Relaxed structures from a DFT study of Mn at the coincidence interface of Cu(111) with Ta-terminated trigonal Ta2N(0001)

They can include metastable forms and reference structures, such as a clean host or a free molecule. Learned potentials proposed many of the starting structures, and made any amorphous part.

A periodic cell (Cu90MnN18Ta36, net moment 3.6 μB), relaxed in r2SCAN with the first 31 atoms held:
145
Lattice="8.849 2.1896 0 -6.3207 6.5687 0 0 0 24.4581" pbc="T T T"
N 0.414 4.614 19.546
N 3.371 5.349 19.546
N 1.256 7.543 19.546
N -0.437 1.718 19.59
N 2.528 2.434 19.555
N 5.494 3.158 19.59
N -2.545 3.871 19.59
N -4.647 6.081 19.555
N -1.689 6.802 19.555
Ta 1.271 1.219 20.847
Ta 4.208 1.929 20.847
Ta -2.966 5.6 20.847
Ta 7.206 2.64 20.903
Ta -0.844 3.46 20.903
Ta 2.095 4.14 20.853
Ta 4.999 4.837 20.903
Ta 0.005 6.324 20.853
Ta 2.941 7.042 20.853
Cu 0.53 4.938 23.033
Cu 3.032 5.288 23.033
Cu -3.376 7.295 23.031
Cu 1.479 7.28 23.033
Cu 0.284 0.52 23.115
Cu 1.645 2.766 23.072
Cu 4.096 3.133 23.115
Cu -1.868 5.094 23.115
Cu -4.493 5.151 23.072
Cu -0.961 7.4 23.072
Cu -0.794 2.678 23.284
Cu 6.504 2.988 23.284
Cu 5.651 5.271 23.284
Cu 2.955 2.181 0.717
Cu 1.734 4.364 0.68
Cu 0.376 6.526 0.681
Cu -4.643 6.58 0.719
Cu -2.126 6.558 0.716
Cu 2.927 6.62 0.681
Cu 0.461 2.138 0.807
Cu 5.406 2.171 0.806
Cu 7.937 2.176 0.759
Cu -0.808 4.328 0.758
Cu -3.359 4.441 0.806
Cu 4.228 4.438 0.757
Cu 6.736 4.376 0.88
Cu -0.839 1.447 2.847
Cu 4.195 1.441 2.824
Cu 1.693 1.454 2.826
Cu 2.944 3.645 2.794
Cu 5.456 3.636 2.843
Cu -2.116 3.659 2.843
Cu 0.43 3.652 2.811
Cu -0.854 5.832 2.794
Cu 1.677 5.834 2.77
Cu 4.192 5.846 2.812
Cu -3.387 5.851 2.826
Cu 0.41 8.005 2.813
Cu 2.939 8.027 2.797
Cu 0.409 0.718 4.878
Cu -0.852 2.921 4.875
Cu 1.67 2.923 4.874
Cu 4.199 2.914 4.874
Cu 6.737 2.908 4.877
Cu -4.654 5.093 4.877
Cu -2.115 5.099 4.873
Cu 0.412 5.112 4.881
Cu 2.93 5.102 4.881
Cu 5.462 5.095 4.873
Cu -3.384 7.29 4.877
Cu -0.845 7.289 4.877
Cu 1.678 7.284 4.885
Cu 0.392 2.19 6.922
Cu 2.94 2.197 6.9
Cu 5.479 2.19 6.923
Cu -3.385 4.341 6.919
Cu 4.206 4.385 6.945
Cu 6.735 4.372 6.928
Cu -2.112 6.532 6.898
Cu -4.67 6.555 6.91
Cu 7.972 2.179 6.957
Cu -0.846 4.356 6.955
Cu 1.67 4.379 6.974
Cu 0.408 6.558 6.989
Cu 2.93 6.559 6.987
Cu 4.223 1.407 8.872
Cu 1.667 1.496 8.894
Cu -3.432 5.785 8.885
Cu -0.864 1.48 9.016
Cu -2.134 3.616 9.019
Cu 3.017 3.666 9.002
Cu 5.504 3.652 8.995
Cu -0.879 5.736 9.027
Cu 2.855 8.08 9.023
Cu 0.448 3.614 9.07
Cu 1.669 5.829 9.096
Cu 4.201 5.869 9.08
Cu 0.344 8.001 9.091
Cu -3.404 7.248 10.753
Cu 0.513 1.079 11.095
Mn 4.47 2.641 11.079
Cu 2 2.973 11.107
Cu -2.497 4.995 11.096
Cu -4.922 5.352 11.119
Cu -0.975 6.9 11.145
Cu 6.925 2.926 11.169
Cu -0.923 3.044 11.167
Cu 0.489 4.961 11.202
Cu 5.408 4.989 11.166
Cu 3.017 5.197 11.199
Cu 1.511 7.286 11.2
Ta 2.942 0.737 13.248
Ta -1.243 5.115 13.35
Ta 5.917 1.486 13.366
Ta 0.793 2.929 13.357
Ta 3.748 3.678 13.376
Ta 6.723 4.373 13.384
Ta 1.676 5.84 13.399
Ta 4.629 6.534 13.353
Ta 2.509 8.718 13.352
N 2.51 2.41 14.633
N -4.63 6.088 14.627
N -1.71 6.823 14.627
N -0.429 1.688 14.652
N 5.452 3.167 14.664
N -2.53 3.905 14.653
N 0.411 4.621 14.681
N 3.363 5.378 14.693
N 1.258 7.545 14.687
Ta 1.257 1.218 15.919
Ta 4.199 1.947 15.919
Ta 7.154 2.685 15.944
Ta -0.854 3.409 15.936
Ta 2.098 4.135 15.935
Ta 5.05 4.874 15.943
Ta -2.959 5.607 15.917
Ta -0.015 6.333 15.936
Ta 2.944 7.068 15.947
Ta 5.891 1.459 18.288
Ta 8.844 2.192 18.293
Ta 0.835 2.91 18.285
Ta 3.791 3.64 18.289
Ta 6.736 4.373 18.312
Ta -1.275 5.1 18.288
Ta 1.679 5.833 18.279
Ta 4.635 6.563 18.29
Ta -3.377 7.292 18.279

A periodic cell (Cu90MnN18Ta36, net moment 4.1 μB), relaxed in r2SCAN with the first 31 atoms held:
145
Lattice="8.849 2.1896 0 -6.3207 6.5687 0 0 0 24.4581" pbc="T T T"
N 0.414 4.614 19.546
N 3.371 5.349 19.546
N 1.256 7.543 19.546
N -0.437 1.718 19.59
N 2.528 2.434 19.555
N 5.494 3.158 19.59
N -2.545 3.871 19.59
N -4.647 6.081 19.555
N -1.689 6.802 19.555
Ta 1.271 1.219 20.847
Ta 4.208 1.929 20.847
Ta -2.966 5.6 20.847
Ta 7.206 2.64 20.903
Ta -0.844 3.46 20.903
Ta 2.095 4.14 20.853
Ta 4.999 4.837 20.903
Ta 0.005 6.324 20.853
Ta 2.941 7.042 20.853
Cu 0.53 4.938 23.033
Cu 3.032 5.288 23.033
Cu -3.376 7.295 23.031
Cu 1.479 7.28 23.033
Cu 0.284 0.52 23.115
Cu 1.645 2.766 23.072
Cu 4.096 3.133 23.115
Cu -1.868 5.094 23.115
Cu -4.493 5.151 23.072
Cu -0.961 7.4 23.072
Cu -0.794 2.678 23.284
Cu 6.504 2.988 23.284
Cu 5.651 5.271 23.284
Cu 2.955 2.184 0.716
Cu 1.734 4.365 0.68
Cu 0.377 6.529 0.68
Cu -4.642 6.582 0.716
Cu -2.123 6.561 0.715
Cu 2.929 6.623 0.68
Cu 0.461 2.14 0.808
Cu 5.407 2.175 0.807
Cu 7.938 2.179 0.759
Cu -0.807 4.33 0.758
Cu -3.357 4.443 0.807
Cu 4.229 4.439 0.758
Cu 6.736 4.379 0.882
Cu 4.194 1.448 2.822
Cu -0.839 1.451 2.849
Cu 1.695 1.454 2.823
Cu 2.944 3.648 2.794
Cu 5.457 3.642 2.848
Cu -2.114 3.664 2.849
Cu 0.429 3.654 2.813
Cu -0.851 5.837 2.795
Cu 1.679 5.838 2.766
Cu 4.194 5.85 2.812
Cu -3.381 5.856 2.823
Cu 0.411 8.011 2.812
Cu 2.942 8.03 2.794
Cu 0.41 0.72 4.88
Cu 2.94 0.728 4.879
Cu -0.852 2.922 4.884
Cu 1.671 2.919 4.87
Cu 4.199 2.923 4.88
Cu 6.737 2.914 4.883
Cu -4.642 5.102 4.868
Cu -2.108 5.109 4.88
Cu 0.416 5.114 4.878
Cu 2.933 5.106 4.876
Cu 5.465 5.104 4.883
Cu -0.849 7.301 4.869
Cu 1.68 7.29 4.875
Cu 0.391 2.187 6.93
Cu 2.947 2.201 6.91
Cu 5.477 2.203 6.93
Cu -3.373 4.359 6.929
Cu 6.73 4.376 6.947
Cu -4.662 6.565 6.909
Cu -2.109 6.551 6.91
Cu 7.973 2.18 6.959
Cu -0.837 4.36 6.96
Cu 1.677 4.364 6.96
Cu 4.208 4.399 6.959
Cu 0.397 6.57 6.961
Cu 2.948 6.574 6.959
Cu 4.243 1.424 8.9
Cu 1.681 1.508 8.9
Cu -3.432 5.817 8.901
Cu -0.873 1.483 9.028
Cu -2.133 3.617 9.028
Cu 5.497 3.65 9.027
Cu 3.052 3.655 9.021
Cu -0.905 5.732 9.023
Cu 2.873 8.12 9.021
Cu 0.445 3.59 9.091
Mn 1.673 5.837 9.098
Cu 4.233 5.896 9.09
Cu 0.343 8.024 9.091
Cu 2.94 0.73 10.77
Cu 0.515 1.139 11.107
Cu 4.5 2.627 11.106
Cu 2.074 3.012 11.132
Cu -2.524 4.996 11.106
Cu -4.925 5.414 11.131
Cu -0.975 6.909 11.133
Cu 6.901 2.933 11.175
Cu -0.951 3.064 11.175
Cu 0.485 4.956 11.23
Cu 5.388 4.955 11.173
Cu 3.033 5.257 11.229
Cu 1.502 7.314 11.229
Ta 2.934 0.735 13.255
Ta 5.913 1.484 13.358
Ta 0.798 2.939 13.356
Ta 3.754 3.675 13.353
Ta 6.728 4.384 13.39
Ta -1.248 5.124 13.355
Ta 1.673 5.842 13.4
Ta 4.625 6.538 13.355
Ta 2.509 8.731 13.357
N 2.513 2.42 14.632
N -4.631 6.092 14.632
N -1.711 6.829 14.631
N -0.429 1.696 14.654
N 5.453 3.171 14.655
N -2.532 3.909 14.655
N 0.409 4.625 14.685
N 3.361 5.359 14.685
N 1.249 7.548 14.684
Ta 1.255 1.221 15.918
Ta 4.199 1.951 15.918
Ta 7.15 2.686 15.941
Ta -0.856 3.411 15.94
Ta 2.097 4.135 15.94
Ta 5.049 4.873 15.94
Ta -2.96 5.608 15.918
Ta -0.017 6.335 15.94
Ta 2.943 7.066 15.94
Ta 5.891 1.46 18.288
Ta 8.844 2.191 18.289
Ta 0.834 2.909 18.287
Ta 3.791 3.64 18.289
Ta 6.736 4.373 18.313
Ta -1.276 5.1 18.289
Ta 1.679 5.834 18.282
Ta 4.634 6.563 18.288
Ta -3.376 7.293 18.279

A periodic cell (Cu90MnN18Ta36, net moment 3.7 μB), relaxed in r2SCAN with the first 31 atoms held:
145
Lattice="8.849 2.1896 0 -6.3207 6.5687 0 0 0 24.4581" pbc="T T T"
N 0.414 4.614 19.546
N 3.371 5.349 19.546
N 1.256 7.543 19.546
N -0.437 1.718 19.59
N 2.528 2.434 19.555
N 5.494 3.158 19.59
N -2.545 3.871 19.59
N -4.647 6.081 19.555
N -1.689 6.802 19.555
Ta 1.271 1.219 20.847
Ta 4.208 1.929 20.847
Ta -2.966 5.6 20.847
Ta 7.206 2.64 20.903
Ta -0.844 3.46 20.903
Ta 2.095 4.14 20.853
Ta 4.999 4.837 20.903
Ta 0.005 6.324 20.853
Ta 2.941 7.042 20.853
Cu 0.53 4.938 23.033
Cu 3.032 5.288 23.033
Cu -3.376 7.295 23.031
Cu 1.479 7.28 23.033
Cu 0.284 0.52 23.115
Cu 1.645 2.766 23.072
Cu 4.096 3.133 23.115
Cu -1.868 5.094 23.115
Cu -4.493 5.151 23.072
Cu -0.961 7.4 23.072
Cu -0.794 2.678 23.284
Cu 6.504 2.988 23.284
Cu 5.651 5.271 23.284
Cu 2.958 2.18 0.716
Cu 1.736 4.363 0.679
Cu 0.377 6.526 0.678
Cu -4.64 6.58 0.717
Cu -2.123 6.558 0.717
Cu 2.93 6.62 0.68
Cu 0.464 2.136 0.805
Cu 5.408 2.172 0.806
Cu 7.939 2.175 0.758
Cu -0.806 4.327 0.757
Cu -3.356 4.441 0.807
Cu 4.231 4.438 0.757
Cu 6.738 4.377 0.88
Cu -0.835 1.447 2.843
Cu 4.199 1.441 2.823
Cu 1.698 1.452 2.824
Cu 0.433 3.649 2.809
Cu 2.949 3.646 2.79
Cu 5.46 3.638 2.842
Cu -2.112 3.66 2.845
Cu -0.85 5.831 2.795
Cu 1.68 5.834 2.764
Cu 4.195 5.847 2.813
Cu -3.382 5.85 2.827
Cu 0.413 8.005 2.81
Cu 2.944 8.026 2.793
Cu 0.418 0.717 4.872
Cu -0.849 2.917 4.875
Cu 1.681 2.922 4.869
Cu 4.205 2.916 4.872
Cu 6.742 2.908 4.871
Cu -4.647 5.094 4.878
Cu -2.109 5.102 4.879
Cu 0.419 5.104 4.876
Cu 2.932 5.102 4.877
Cu 5.467 5.099 4.876
Cu -3.376 7.291 4.88
Cu -0.841 7.288 4.872
Cu 1.684 7.282 4.875
Cu 0.408 2.191 6.908
Cu 2.955 2.199 6.906
Cu 5.486 2.191 6.913
Cu 7.986 2.177 6.938
Cu -3.378 4.349 6.928
Cu 4.209 4.39 6.942
Cu 6.733 4.37 6.93
Cu -2.102 6.541 6.912
Cu -4.659 6.556 6.912
Cu -0.842 4.349 6.956
Cu 1.68 4.372 6.979
Cu 0.413 6.543 6.961
Cu 2.937 6.56 6.982
Cu 4.25 1.429 8.893
Cu 1.684 1.499 8.892
Cu -3.42 5.803 8.9
Cu -0.846 1.492 8.977
Cu -2.136 3.608 9.028
Cu 5.49 3.639 9.001
Cu 3.027 3.672 9.012
Cu -0.873 5.735 9.023
Cu 0.372 7.979 9.023
Cu 2.866 8.086 9.025
Cu 0.453 3.612 9.075
Cu 1.675 5.823 9.084
Cu 4.206 5.882 9.076
Cu -3.373 7.289 10.766
Cu 0.531 1.09 11.087
Cu 4.41 2.665 11.078
Mn 6.872 2.898 11.121
Cu 2.005 3.001 11.107
Cu -2.467 5.016 11.094
Cu -4.881 5.376 11.122
Cu -0.953 6.976 11.11
Cu -0.92 3.051 11.176
Cu 0.469 4.989 11.197
Cu 5.388 4.997 11.168
Cu 3.02 5.212 11.195
Cu 1.559 7.263 11.184
Ta 2.934 0.729 13.259
Ta 3.755 3.672 13.347
Ta 2.512 8.72 13.348
Ta 5.902 1.477 13.37
Ta 0.799 2.933 13.354
Ta 6.725 4.39 13.411
Ta -1.244 5.123 13.352
Ta 1.676 5.833 13.396
Ta 4.628 6.537 13.362
N 2.514 2.418 14.632
N -4.629 6.091 14.635
N -1.717 6.821 14.639
N -0.424 1.685 14.65
N 5.449 3.166 14.659
N -2.534 3.924 14.663
N 0.411 4.62 14.683
N 3.362 5.356 14.683
N 1.252 7.542 14.678
Ta 1.255 1.218 15.921
Ta 4.197 1.951 15.924
Ta 7.153 2.681 15.938
Ta -0.856 3.407 15.937
Ta 2.097 4.134 15.939
Ta 5.047 4.871 15.941
Ta -2.96 5.607 15.924
Ta -0.015 6.332 15.938
Ta 2.943 7.064 15.94
Ta 5.891 1.459 18.288
Ta 8.844 2.19 18.29
Ta 0.834 2.91 18.287
Ta 3.791 3.641 18.291
Ta 6.736 4.373 18.31
Ta -1.276 5.1 18.289
Ta 1.679 5.834 18.28
Ta 4.634 6.562 18.289
Ta -3.377 7.294 18.283

A periodic cell (Cu90MnN18Ta36, net moment 3.5 μB), relaxed in r2SCAN with the first 31 atoms held:
145
Lattice="8.849 2.1896 0 -6.3207 6.5687 0 0 0 24.4581" pbc="T T T"
N 0.414 4.614 19.546
N 3.371 5.349 19.546
N 1.256 7.543 19.546
N -0.437 1.718 19.59
N 2.528 2.434 19.555
N 5.494 3.158 19.59
N -2.545 3.871 19.59
N -4.647 6.081 19.555
N -1.689 6.802 19.555
Ta 1.271 1.219 20.847
Ta 4.208 1.929 20.847
Ta -2.966 5.6 20.847
Ta 7.206 2.64 20.903
Ta -0.844 3.46 20.903
Ta 2.095 4.14 20.853
Ta 4.999 4.837 20.903
Ta 0.005 6.324 20.853
Ta 2.941 7.042 20.853
Cu 0.53 4.938 23.033
Cu 3.032 5.288 23.033
Cu -3.376 7.295 23.031
Cu 1.479 7.28 23.033
Cu 0.284 0.52 23.115
Cu 1.645 2.766 23.072
Cu 4.096 3.133 23.115
Cu -1.868 5.094 23.115
Cu -4.493 5.151 23.072
Cu -0.961 7.4 23.072
Cu -0.794 2.678 23.284
Cu 6.504 2.988 23.284
Cu 5.651 5.271 23.284
Cu 2.958 2.184 0.717
Cu 1.736 4.367 0.68
Cu 0.378 6.53 0.68
Cu -4.641 6.584 0.717
Cu -2.123 6.562 0.717
Cu 2.93 6.624 0.68
Cu 0.463 2.142 0.806
Cu 5.408 2.175 0.807
Cu 7.939 2.179 0.759
Cu -0.804 4.332 0.756
Cu -3.355 4.445 0.805
Cu 4.231 4.44 0.756
Cu 6.738 4.38 0.881
Cu 4.199 1.448 2.825
Cu -0.835 1.454 2.846
Cu 1.697 1.459 2.824
Cu 5.46 3.643 2.844
Cu -2.11 3.669 2.842
Cu 0.433 3.658 2.811
Cu 2.949 3.651 2.792
Cu -0.849 5.839 2.794
Cu 1.681 5.841 2.767
Cu -3.384 5.858 2.822
Cu 4.197 5.852 2.809
Cu 0.414 8.013 2.814
Cu 2.943 8.032 2.796
Cu 0.414 0.725 4.876
Cu 2.942 0.73 4.878
Cu -0.849 2.928 4.876
Cu 1.676 2.93 4.87
Cu 4.205 2.922 4.874
Cu 6.743 2.918 4.879
Cu -4.647 5.1 4.874
Cu -2.111 5.116 4.872
Cu 0.419 5.12 4.878
Cu 2.937 5.111 4.874
Cu 5.473 5.108 4.871
Cu -0.839 7.299 4.878
Cu 1.684 7.293 4.884
Cu 0.396 2.197 6.915
Cu 2.948 2.207 6.902
Cu 5.487 2.202 6.927
Cu -3.374 4.36 6.921
Cu -0.848 4.371 6.94
Cu 4.225 4.4 6.932
Cu 6.738 4.38 6.943
Cu -4.663 6.561 6.905
Cu -2.104 6.559 6.91
Cu 7.981 2.188 6.956
Cu 1.679 4.387 6.963
Cu 0.416 6.565 6.986
Cu 2.938 6.566 6.982
Cu 4.24 1.447 8.9
Cu 1.668 1.504 8.889
Cu -3.417 5.809 8.891
Cu -0.862 1.488 9.021
Cu -2.127 3.623 9.024
Cu 0.436 3.635 9.035
Cu 5.505 3.647 9.021
Cu 3.042 3.688 8.971
Cu -0.878 5.756 9.017
Cu 2.869 8.082 9.018
Cu 1.68 5.829 9.097
Cu 4.22 5.888 9.069
Cu 0.366 8.007 9.078
Cu -3.379 7.282 10.76
Cu 0.49 1.047 11.079
Cu 4.472 2.667 11.1
Mn 1.988 3.025 11.091
Cu -2.472 4.995 11.092
Cu -4.877 5.387 11.116
Cu -0.988 6.97 11.117
Cu 6.878 2.928 11.169
Cu -0.897 3.044 11.175
Cu 0.442 5.034 11.186
Cu 5.408 4.978 11.166
Cu 3.042 5.275 11.195
Cu 1.532 7.319 11.196
Ta 2.936 0.747 13.253
Ta -1.247 5.129 13.349
Ta 5.915 1.482 13.355
Ta 0.792 2.929 13.387
Ta 3.752 3.68 13.362
Ta 6.726 4.381 13.392
Ta 1.676 5.835 13.385
Ta 4.632 6.543 13.357
Ta 2.51 8.721 13.35
N 2.519 2.417 14.647
N -4.63 6.092 14.633
N -1.708 6.828 14.633
N -0.438 1.672 14.663
N 5.456 3.162 14.657
N -2.529 3.91 14.654
N 0.409 4.635 14.684
N 3.361 5.365 14.683
N 1.25 7.542 14.679
Ta 1.255 1.214 15.925
Ta 4.202 1.948 15.925
Ta 7.15 2.679 15.943
Ta -0.855 3.408 15.935
Ta 2.097 4.137 15.94
Ta 5.049 4.869 15.935
Ta -2.958 5.605 15.917
Ta -0.014 6.332 15.941
Ta 2.943 7.061 15.939
Ta 5.891 1.459 18.292
Ta 8.844 2.19 18.291
Ta 0.834 2.91 18.287
Ta 3.791 3.641 18.289
Ta 6.736 4.374 18.31
Ta -1.276 5.099 18.288
Ta 1.679 5.834 18.281
Ta 4.634 6.562 18.287
Ta -3.377 7.292 18.281

A periodic cell (Cu90MnN18Ta36, net moment 4.2 μB), relaxed in r2SCAN with the first 31 atoms held:
145
Lattice="8.849 2.1896 0 -6.3207 6.5687 0 0 0 24.4581" pbc="T T T"
N 0.414 4.614 19.546
N 3.371 5.349 19.546
N 1.256 7.543 19.546
N -0.437 1.718 19.59
N 2.528 2.434 19.555
N 5.494 3.158 19.59
N -2.545 3.871 19.59
N -4.647 6.081 19.555
N -1.689 6.802 19.555
Ta 1.271 1.219 20.847
Ta 4.208 1.929 20.847
Ta -2.966 5.6 20.847
Ta 7.206 2.64 20.903
Ta -0.844 3.46 20.903
Ta 2.095 4.14 20.853
Ta 4.999 4.837 20.903
Ta 0.005 6.324 20.853
Ta 2.941 7.042 20.853
Cu 0.53 4.938 23.033
Cu 3.032 5.288 23.033
Cu -3.376 7.295 23.031
Cu 1.479 7.28 23.033
Cu 0.284 0.52 23.115
Cu 1.645 2.766 23.072
Cu 4.096 3.133 23.115
Cu -1.868 5.094 23.115
Cu -4.493 5.151 23.072
Cu -0.961 7.4 23.072
Cu -0.794 2.678 23.284
Cu 6.504 2.988 23.284
Cu 5.651 5.271 23.284
Cu 2.955 2.182 0.717
Cu 1.735 4.365 0.678
Cu 0.375 6.527 0.678
Cu -4.642 6.581 0.719
Cu -2.126 6.559 0.717
Cu 2.928 6.622 0.681
Cu 0.462 2.139 0.808
Cu 5.406 2.172 0.806
Cu 7.937 2.177 0.759
Cu -0.807 4.327 0.756
Cu -3.358 4.442 0.807
Cu 4.229 4.439 0.757
Cu 6.736 4.377 0.881
Cu -0.838 1.448 2.846
Cu 4.194 1.442 2.824
Cu 1.694 1.455 2.829
Cu 2.945 3.647 2.793
Cu 5.456 3.638 2.843
Cu -2.115 3.661 2.845
Cu 0.433 3.655 2.809
Cu -0.853 5.831 2.791
Cu 1.676 5.838 2.765
Cu 4.193 5.849 2.812
Cu -3.386 5.852 2.829
Cu 0.41 8.007 2.811
Cu 2.94 8.028 2.799
Cu 0.411 0.72 4.883
Cu -0.846 2.922 4.87
Cu 1.675 2.925 4.878
Cu 4.198 2.917 4.872
Cu 6.737 2.91 4.875
Cu -4.652 5.096 4.881
Cu -2.114 5.102 4.879
Cu 0.414 5.112 4.88
Cu 2.925 5.109 4.871
Cu 5.463 5.1 4.874
Cu -3.382 7.293 4.885
Cu -0.847 7.285 4.866
Cu 1.677 7.289 4.884
Cu -2.107 2.19 6.922
Cu 0.401 2.193 6.925
Cu 2.949 2.203 6.915
Cu 5.477 2.179 6.908
Cu -3.383 4.347 6.93
Cu 4.195 4.396 6.934
Cu -2.109 6.539 6.911
Cu -4.667 6.559 6.918
Cu 7.97 2.185 6.962
Cu -0.84 4.357 6.951
Cu 1.671 4.382 6.975
Cu 0.409 6.557 6.979
Cu 2.929 6.568 6.984
Cu 4.24 1.406 8.904
Cu 1.681 1.496 8.905
Cu -3.427 5.803 8.902
Cu -0.838 1.49 9.022
Cu -2.126 3.646 9.022
Mn 5.492 3.642 9.039
Cu 2.99 3.671 9.014
Cu -0.862 5.744 9.023
Cu 2.864 8.09 9.03
Cu 0.445 3.613 9.08
Cu 1.675 5.825 9.092
Cu 4.192 5.898 9.088
Cu 0.377 7.978 9.083
Cu -3.388 7.277 10.773
Cu 0.512 1.117 11.108
Cu 4.482 2.6 11.138
Cu 2.067 2.986 11.133
Cu -2.513 4.988 11.104
Cu -4.916 5.394 11.137
Cu -0.976 6.905 11.138
Cu 6.899 2.916 11.183
Cu -0.949 3.048 11.167
Cu 0.489 4.955 11.2
Cu 5.377 4.967 11.212
Cu 3.012 5.237 11.197
Cu 1.513 7.294 11.203
Ta 2.935 0.737 13.261
Ta -1.242 5.124 13.346
Ta 5.913 1.482 13.361
Ta 0.798 2.941 13.352
Ta 3.748 3.682 13.353
Ta 6.731 4.382 13.395
Ta 1.671 5.841 13.394
Ta 4.623 6.544 13.37
Ta 2.508 8.725 13.355
N 2.513 2.422 14.632
N -4.631 6.096 14.636
N -1.711 6.827 14.632
N -0.425 1.694 14.654
N 5.45 3.171 14.653
N -2.528 3.912 14.655
N 0.409 4.625 14.683
N 3.358 5.361 14.685
N 1.25 7.546 14.684
Ta 1.256 1.221 15.919
Ta 4.2 1.953 15.919
Ta 7.15 2.686 15.94
Ta -0.855 3.412 15.94
Ta 2.097 4.136 15.939
Ta 5.049 4.873 15.939
Ta -2.959 5.609 15.92
Ta -0.016 6.335 15.939
Ta 2.944 7.067 15.94
Ta 5.891 1.46 18.288
Ta 8.844 2.191 18.29
Ta 0.834 2.91 18.288
Ta 3.791 3.64 18.29
Ta 6.736 4.374 18.312
Ta -1.276 5.101 18.29
Ta 1.679 5.834 18.281
Ta 4.634 6.562 18.288
Ta -3.376 7.293 18.28

A periodic cell (Cu90MnN18Ta36, net moment 4.2 μB), relaxed in r2SCAN with the first 31 atoms held:
145
Lattice="8.849 2.1896 0 -6.3207 6.5687 0 0 0 24.4581" pbc="T T T"
N 0.414 4.614 19.546
N 3.371 5.349 19.546
N 1.256 7.543 19.546
N -0.437 1.718 19.59
N 2.528 2.434 19.555
N 5.494 3.158 19.59
N -2.545 3.871 19.59
N -4.647 6.081 19.555
N -1.689 6.802 19.555
Ta 1.271 1.219 20.847
Ta 4.208 1.929 20.847
Ta -2.966 5.6 20.847
Ta 7.206 2.64 20.903
Ta -0.844 3.46 20.903
Ta 2.095 4.14 20.853
Ta 4.999 4.837 20.903
Ta 0.005 6.324 20.853
Ta 2.941 7.042 20.853
Cu 0.53 4.938 23.033
Cu 3.032 5.288 23.033
Cu -3.376 7.295 23.031
Cu 1.479 7.28 23.033
Cu 0.284 0.52 23.115
Cu 1.645 2.766 23.072
Cu 4.096 3.133 23.115
Cu -1.868 5.094 23.115
Cu -4.493 5.151 23.072
Cu -0.961 7.4 23.072
Cu -0.794 2.678 23.284
Cu 6.504 2.988 23.284
Cu 5.651 5.271 23.284
Cu 2.958 2.181 0.717
Cu 1.736 4.363 0.68
Cu 0.378 6.527 0.681
Cu -4.641 6.581 0.716
Cu -2.122 6.56 0.718
Cu 2.929 6.62 0.679
Cu 0.463 2.138 0.807
Cu 5.409 2.173 0.809
Cu 7.938 2.177 0.76
Cu -0.805 4.329 0.758
Cu -3.354 4.442 0.805
Cu 4.231 4.437 0.758
Cu 6.738 4.378 0.882
Cu -0.836 1.448 2.846
Cu 4.2 1.443 2.828
Cu 1.697 1.453 2.824
Cu 2.949 3.644 2.794
Cu 5.461 3.638 2.848
Cu -2.112 3.663 2.847
Cu 0.433 3.652 2.811
Cu -0.849 5.834 2.796
Cu 1.682 5.834 2.768
Cu 4.199 5.847 2.808
Cu -3.384 5.854 2.823
Cu 0.414 8.007 2.816
Cu 2.943 8.024 2.792
Cu 0.413 0.71 4.868
Cu -0.85 2.919 4.877
Cu 1.676 2.921 4.871
Cu 4.206 2.917 4.882
Cu 6.742 2.909 4.883
Cu -4.647 5.092 4.873
Cu -2.114 5.11 4.873
Cu 0.419 5.111 4.879
Cu 2.943 5.103 4.871
Cu 5.471 5.099 4.882
Cu -3.379 7.295 4.881
Cu -0.84 7.291 4.883
Cu 1.683 7.28 4.884
Cu 0.398 2.171 6.909
Cu 2.947 2.204 6.912
Cu 5.487 2.193 6.933
Cu -3.377 4.352 6.925
Cu -0.85 4.361 6.941
Cu 6.739 4.371 6.947
Cu -4.662 6.546 6.902
Cu -2.109 6.551 6.915
Cu 7.977 2.17 6.953
Cu 1.694 4.381 6.957
Cu 4.222 4.389 6.957
Cu 0.413 6.551 6.992
Cu 2.941 6.558 6.98
Cu 4.241 1.44 8.903
Cu 1.697 1.456 8.885
Cu -3.421 5.795 8.902
Cu -0.874 1.447 9.022
Cu -2.155 3.605 9.03
Cu 5.507 3.634 9.03
Cu 3.053 3.678 9.03
Cu -0.899 5.753 9.028
Cu 2.868 8.081 9.019
Mn 0.463 3.603 9.092
Cu 1.679 5.857 9.097
Cu 4.202 5.887 9.085
Cu 0.353 7.994 9.093
Cu -3.373 7.292 10.769
Cu 0.517 1.152 11.096
Cu 4.511 2.627 11.111
Cu -2.521 4.994 11.106
Cu -4.919 5.421 11.132
Cu -0.98 6.914 11.142
Cu 6.907 2.933 11.182
Cu 2.097 2.996 11.156
Cu -0.965 3.073 11.205
Cu 0.485 4.984 11.228
Cu 5.377 4.957 11.175
Cu 3.012 5.257 11.203
Cu 1.511 7.306 11.207
Ta 2.932 0.739 13.258
Ta 2.508 8.73 13.345
Ta 5.914 1.485 13.359
Ta 0.797 2.944 13.352
Ta 3.752 3.679 13.351
Ta 6.719 4.381 13.406
Ta -1.245 5.125 13.353
Ta 1.678 5.847 13.408
Ta 4.624 6.542 13.351
N 2.512 2.423 14.632
N -4.633 6.094 14.63
N -1.712 6.829 14.631
N -0.426 1.694 14.651
N 5.446 3.167 14.659
N -2.534 3.913 14.655
N 0.41 4.626 14.685
N 3.364 5.361 14.686
N 1.25 7.551 14.684
Ta 1.254 1.222 15.918
Ta 4.199 1.952 15.919
Ta 7.151 2.685 15.94
Ta -0.856 3.412 15.938
Ta 2.096 4.136 15.94
Ta 5.047 4.874 15.94
Ta -2.96 5.608 15.918
Ta -0.017 6.335 15.939
Ta 2.943 7.068 15.939
Ta 5.891 1.46 18.289
Ta 8.844 2.191 18.29
Ta 0.834 2.91 18.288
Ta 3.791 3.641 18.29
Ta 6.736 4.374 18.311
Ta -1.276 5.1 18.289
Ta 1.678 5.834 18.28
Ta 4.634 6.563 18.289
Ta -3.377 7.293 18.28
